Relaxed structures from a DFT study of an ordered monolayer of the thiol C4H10S (R-SH → RS* + ½ H2, R = butyl) on bare Ta(110)

They can include metastable forms, forms that only their symmetry keeps from distorting, and reference structures, such as a clean host or a free molecule. Many lattices were held, and may come from another functional. Learned potentials proposed many of the starting structures, and made any amorphous part.

A slab (8 C, 18 H, 2 S and 20 Ta atoms), relaxed in rev-vdW-DF2 with the first 10 atoms held:
48
Lattice="-6.6556 2.6893 0 -0.9508 -5.3786 0 0 0 30" pbc="T T F"
Ta -2.852 -4.034 1
Ta -6.656 -1.345 1
Ta -3.803 -1.345 1
Ta -0.951 -1.345 1
Ta -4.754 1.345 1
Ta -4.754 -2.689 3.329
Ta -1.902 -2.689 3.329
Ta -5.705 0 3.329
Ta -2.852 0 3.329
Ta 0 0 3.329
Ta -2.869 -4.076 5.61
Ta -6.634 -1.326 5.604
Ta -3.779 -1.343 5.644
Ta -0.93 -1.353 5.655
Ta -4.76 1.343 5.695
Ta -1.96 -2.845 7.865
Ta -7.479 -2.574 7.937
Ta -4.697 -2.612 7.938
Ta -2.787 -0.126 8.084
Ta -5.746 -0.018 8.061
S -0.969 -1.417 9.534
S -4.188 1.114 9.676
C -0.969 -1.879 11.341
H -1.436 -2.879 11.357
H -5.141 -1.756 11.408
C -3.977 1.481 11.48
H -3.836 -3.851 11.619
H -6.563 0.701 11.607
H -6.656 -2.602 11.702
H -2.764 -0.87 11.909
C -5.58 -2.613 11.955
H -1.313 0.141 11.981
H -4.362 0.603 12.025
C -1.7 -0.872 12.204
C -5.384 -2.465 13.469
H -5.731 -0.318 13.605
H -4.302 -2.412 13.692
C -1.57 -1.141 13.706
H -1.954 -2.152 13.935
H -7.181 -1.307 13.863
H -5.746 -3.381 13.974
H -0.501 -1.153 13.984
C -6.098 -1.254 14.056
H -3.387 -0.109 14.343
H -2.884 -4.468 14.357
C -2.307 -0.108 14.557
H -5.952 -1.18 15.146
H -2.177 -0.307 15.632

A slab (8 C, 18 H, 2 S and 20 Ta atoms), relaxed in rev-vdW-DF2 with the first 10 atoms held:
48
Lattice="6.6556 5.3786 0 -3.8032 2.6893 0 0 0 30" pbc="T T F"
Ta -1.902 1.345 1
Ta 0.951 1.345 1
Ta 0 4.034 1
Ta 2.852 4.034 1
Ta 1.902 6.723 1
Ta 0 0 3.329
Ta -0.951 2.689 3.329
Ta 1.902 2.689 3.329
Ta 0.951 5.379 3.329
Ta 3.803 5.379 3.329
Ta 0.959 1.336 5.635
Ta -1.874 1.372 5.612
Ta 2.851 4.042 5.629
Ta 1.88 6.699 5.597
Ta -0.003 4.028 5.697
Ta 3.872 5.46 7.903
Ta 2.795 7.98 7.892
Ta 1.905 2.706 7.986
Ta 0.967 5.42 7.968
Ta -0.947 2.633 8.064
S 1.116 1.113 9.63
S 2.662 4.32 9.694
H 1.543 5.955 11.046
C 2.077 5.029 11.323
C 0.678 1.359 11.423
H 0.057 2.269 11.415
H 0.04 0.499 11.686
H 3.974 5.963 11.7
H 1.363 4.307 11.751
H 2.611 2.197 11.899
C 3.255 5.315 12.24
C -1.928 4.192 12.348
H -1.421 3.217 12.451
H 3.789 4.373 12.463
H 2.311 6.937 13.314
C 2.827 5.988 13.549
H 0.945 2.99 13.605
C 1.449 2.015 13.73
H -1.887 1.502 13.989
H 2.082 5.353 14.064
H 0.69 1.332 14.155
H 3.394 2.824 14.297
C 4.004 6.26 14.486
C 2.611 2.165 14.71
H 4.489 5.32 14.797
H -0.727 3.88 14.931
H 3.683 6.787 15.398
H 2.277 2.599 15.665

A slab (8 C, 18 H, 2 S and 20 Ta atoms), relaxed in rev-vdW-DF2 with the first 10 atoms held:
48
Lattice="6.6556 5.3786 0 -3.8032 2.6893 0 0 0 30" pbc="T T F"
Ta -1.902 1.345 1
Ta 0.951 1.345 1
Ta 0 4.034 1
Ta 2.852 4.034 1
Ta 1.902 6.723 1
Ta 0 0 3.329
Ta -0.951 2.689 3.329
Ta 1.902 2.689 3.329
Ta 0.951 5.379 3.329
Ta 3.803 5.379 3.329
Ta 0.959 1.336 5.633
Ta -1.873 1.373 5.611
Ta 2.852 4.041 5.628
Ta 1.88 6.698 5.598
Ta -0.002 4.028 5.698
Ta 3.874 5.46 7.901
Ta 2.796 7.978 7.893
Ta 1.906 2.704 7.983
Ta 0.969 5.42 7.973
Ta -0.946 2.631 8.065
S 1.118 1.113 9.629
S 2.677 4.309 9.688
H 1.576 5.939 11.056
C 2.107 5.009 11.326
C 0.693 1.362 11.423
H 0.086 2.281 11.42
H 0.043 0.511 11.689
H 4.015 5.925 11.695
H 1.392 4.29 11.755
H 2.641 2.169 11.893
C 3.29 5.287 12.24
C -1.908 4.175 12.344
H -1.416 3.192 12.444
H 3.815 4.34 12.466
H 2.364 6.924 13.304
C 2.871 5.972 13.545
H 1 2.988 13.607
C 1.484 2.002 13.728
H -1.833 1.467 13.977
H 2.12 5.348 14.065
H 0.712 1.334 14.154
H -0.355 5.456 14.292
C 4.051 6.237 14.479
C -1.152 4.814 14.706
H 4.526 5.295 14.798
H -0.709 3.829 14.925
H 3.737 6.776 15.387
H 2.329 2.565 15.663

A slab (4 C, 9 H, 1 S and 12 Ta atoms), relaxed in rev-vdW-DF2 with the first 6 atoms held:
26
Lattice="4.754 2.6893 0 -3.8032 2.6893 0 0 0 30" pbc="T T F"
Ta -1.902 1.345 1
Ta 0.951 1.345 1
Ta 0 4.034 1
Ta 0 0 3.329
Ta -0.951 2.689 3.329
Ta 1.902 2.689 3.329
Ta 0.928 1.306 5.634
Ta 0.028 4.068 5.634
Ta 2.853 4.032 5.676
Ta 1.836 2.587 7.906
Ta -0.878 2.783 7.907
Ta 4.751 2.689 8.08
S 2.809 4.064 9.56
C 2.878 3.972 11.414
H 1.685 2.185 11.479
H -0.901 0.821 11.642
H 0.764 3.668 11.733
H -1.864 2.328 11.767
C 1.72 3.17 11.985
C 1.844 2.984 13.501
H 0.649 1.162 13.636
H 2.806 2.486 13.727
H -0.278 2.658 13.899
H 1.89 3.973 13.995
C 0.692 2.168 14.088
H 0.798 2.043 15.177

A slab (4 C, 9 H, 1 S and 12 Ta atoms), relaxed in rev-vdW-DF2 with the first 6 atoms held:
26
Lattice="4.754 2.6893 0 -3.8032 2.6893 0 0 0 30" pbc="T T F"
Ta -1.902 1.345 1
Ta 0.951 1.345 1
Ta 0 4.034 1
Ta 0 0 3.329
Ta -0.951 2.689 3.329
Ta 1.902 2.689 3.329
Ta 0.923 1.309 5.634
Ta 0.023 4.07 5.636
Ta 2.851 4.034 5.676
Ta 1.829 2.589 7.904
Ta -0.881 2.786 7.91
Ta 4.751 2.69 8.078
S 2.806 4.056 9.559
C 2.689 4.06 11.414
H 1.168 0.759 11.466
H 1.706 3.608 11.627
H -0.924 3.164 11.778
H 3.478 3.377 11.771
C -1.936 2.769 11.993
C -2.213 2.793 13.5
H 1.044 2.214 13.616
H -3.234 2.41 13.687
H 2.757 1.888 13.965
H -1.529 2.094 14.016
C 1.733 1.502 14.101
H 1.514 1.503 15.18

A slab (4 C, 9 H, 1 S and 12 Ta atoms), relaxed in rev-vdW-DF2 with the first 6 atoms held:
26
Lattice="4.754 2.6893 0 -3.8032 2.6893 0 0 0 30" pbc="T T F"
Ta -1.902 1.345 1
Ta 0.951 1.345 1
Ta 0 4.034 1
Ta 0 0 3.329
Ta -0.951 2.689 3.329
Ta 1.902 2.689 3.329
Ta 0.923 1.304 5.631
Ta 0.024 4.066 5.639
Ta -1.901 1.345 5.676
Ta 1.831 2.585 7.885
Ta -0.882 2.78 7.924
Ta 4.753 2.689 8.08
S 2.791 4.031 9.563
H 1.671 3.069 11.393
C 2.578 3.693 11.379
H 3.438 3.07 11.665
H -0.6 3.432 11.682
H -2.992 2.96 11.774
C -2.306 2.237 12.255
C -0.98 2.923 12.587
H -0.235 2.149 12.847
H 1.962 4.611 13.199
H 1.933 1.986 13.549
C -1.116 3.9 13.756
H -0.167 4.412 13.98
H -1.432 3.37 14.67

A slab (8 C, 18 H, 2 S and 28 Ta atoms), relaxed in rev-vdW-DF2 with the first 14 atoms held:
56
Lattice="8.5572 8.0679 0 -3.8032 2.6893 0 0 0 30" pbc="T T F"
Ta -1.902 1.345 1
Ta 0.951 1.345 1
Ta 0 4.034 1
Ta 2.852 4.034 1
Ta 1.902 6.723 1
Ta 4.754 6.723 1
Ta 3.803 9.412 1
Ta 0 0 3.329
Ta -0.951 2.689 3.329
Ta 1.902 2.689 3.329
Ta 0.951 5.379 3.329
Ta 3.803 5.379 3.329
Ta 2.852 8.068 3.329
Ta 5.705 8.068 3.329
Ta 0.968 1.371 5.634
Ta 1.902 6.725 5.558
Ta 6.639 9.385 5.632
Ta -0.002 4.036 5.677
Ta 2.834 4.015 5.664
Ta 4.772 6.742 5.663
Ta 3.806 9.409 5.676
Ta 3.804 5.379 7.843
Ta 0.066 0.087 7.917
Ta -1.02 2.598 7.914
Ta 1.025 5.496 7.898
Ta 2.781 7.954 7.904
Ta 1.885 2.686 8.076
Ta 5.723 8.066 8.068
S -0.017 4.072 9.56
S 3.875 9.342 9.578
H 2.651 6.972 11.074
H 5.165 7.328 11.078
C -0.086 4.069 11.417
C 4.217 9.23 11.412
H 4.118 5.011 11.465
H 5.084 9.895 11.547
H 0.579 2.023 11.562
H -1.169 2.216 11.595
H 0.841 4.564 11.744
H -0.942 4.712 11.68
C 4.5 7.797 11.833
H 7.15 6.971 11.929
C -0.228 2.662 11.97
C 3.251 6.934 12.004
C 3.6 5.481 12.319
H 2.7 4.882 12.533
H 2.624 7.362 12.806
H 5.066 7.818 12.786
H 4.257 5.409 13.203
C -0.196 2.639 13.502
H 0.362 0.539 13.699
H 7.167 8.902 13.776
H 0.772 3.044 13.852
H -0.971 3.321 13.897
C -0.407 1.237 14.071
H -0.36 1.235 15.171

A slab (8 C, 18 H, 2 S and 28 Ta atoms), relaxed in rev-vdW-DF2 with the first 14 atoms held:
56
Lattice="-9.5081 2.6893 0 -0.9508 -5.3786 0 0 0 30" pbc="T T F"
Ta -2.852 -4.034 1
Ta -9.508 -1.345 1
Ta -6.656 -1.345 1
Ta -3.803 -1.345 1
Ta -0.951 -1.345 1
Ta -7.606 1.345 1
Ta -4.754 1.345 1
Ta -7.606 -2.689 3.329
Ta -4.754 -2.689 3.329
Ta -1.902 -2.689 3.329
Ta -8.557 0 3.329
Ta -5.705 0 3.329
Ta -2.852 0 3.329
Ta 0 0 3.329
Ta -9.523 -1.374 5.635
Ta -3.816 -1.38 5.612
Ta -6.643 -1.311 5.612
Ta -0.935 -1.316 5.634
Ta -5.704 -4.033 5.696
Ta -2.858 -4.034 5.661
Ta -7.601 1.345 5.662
Ta -7.461 -2.566 7.921
Ta -1.826 -2.581 7.911
Ta -8.631 -0.106 7.906
Ta -2.995 -0.124 7.91
Ta -4.682 -2.673 7.981
Ta -5.78 -0.014 7.976
Ta -0.004 0 8.081
S -2.8 -4.109 9.522
S -7.671 1.415 9.524
H -5.754 -0.011 10.943
C -2.874 -4.067 11.374
C -7.534 1.132 11.36
H -3.808 -3.529 11.607
H -1.561 -2.371 11.557
H -8.284 0.353 11.566
H -0.743 -3.934 11.666
H -6.395 -3.823 11.706
H -2.028 0.26 11.689
C -6.127 0.686 11.725
H -7.837 2.071 11.853
C -1.656 -3.391 11.979
H -4.202 -1.064 12.62
H -6.719 -0.924 13.029
C -6.065 -0.032 13.076
C -4.641 -0.46 13.433
C -1.74 -3.328 13.508
H -3.988 0.415 13.586
H -2.676 -2.816 13.798
H -0.462 -1.576 13.753
H -1.813 -4.353 13.915
H -9.11 -0.437 13.899
H -6.476 0.613 13.874
C -0.546 -2.609 14.134
H -4.619 -1.06 14.356
H -0.635 -2.557 15.23

A slab (8 C, 18 H, 2 S and 28 Ta atoms), relaxed in rev-vdW-DF2 with the first 14 atoms held:
56
Lattice="0 8.0679 0 -6.6556 2.6893 0 0 0 30" pbc="T T F"
Ta -1.902 1.345 1
Ta -5.705 4.034 1
Ta -2.852 4.034 1
Ta 0 4.034 1
Ta -3.803 6.723 1
Ta -0.951 6.723 1
Ta -4.754 9.412 1
Ta 0 0 3.329
Ta -3.803 2.689 3.329
Ta -0.951 2.689 3.329
Ta -4.754 5.379 3.329
Ta -1.902 5.379 3.329
Ta -5.705 8.068 3.329
Ta -2.852 8.068 3.329
Ta -1.916 1.322 5.621
Ta -2.85 4.008 5.623
Ta -5.685 4.062 5.584
Ta -6.653 6.742 5.69
Ta -3.795 6.724 5.69
Ta -0.952 6.713 5.665
Ta -4.761 9.416 5.653
Ta -1.043 2.615 7.938
Ta -3.789 2.653 7.931
Ta -6.536 2.824 7.862
Ta -4.736 5.359 7.947
Ta -2.016 5.222 7.965
Ta -2.828 8.044 7.973
Ta -5.646 8.19 8.052
S -1.01 6.844 9.511
S -6.287 6.363 9.633
H -5.331 3.134 10.895
H -5.616 8.713 11.181
C -0.903 6.927 11.371
H -3.378 1.685 11.471
C -6.242 6.091 11.467
H -0.058 2.418 11.612
H -4.236 5.319 11.574
H -1.335 7.904 11.647
H -1.577 6.13 11.719
H -4.331 7.076 11.678
C -5.285 2.64 11.887
H -0.239 4.169 11.911
C -6.123 9.434 11.851
C -4.824 6.145 12.015
C -3.826 2.345 12.236
H -3.22 3.265 12.264
H -5.722 3.343 12.618
H -6.138 8.974 12.858
H -3.741 1.849 13.218
C -4.8 6.073 13.546
H -2.763 5.316 13.753
H -2.891 7.092 13.823
H -5.286 5.14 13.883
H -5.409 6.899 13.957
C -3.385 6.151 14.118
H -3.391 6.105 15.217
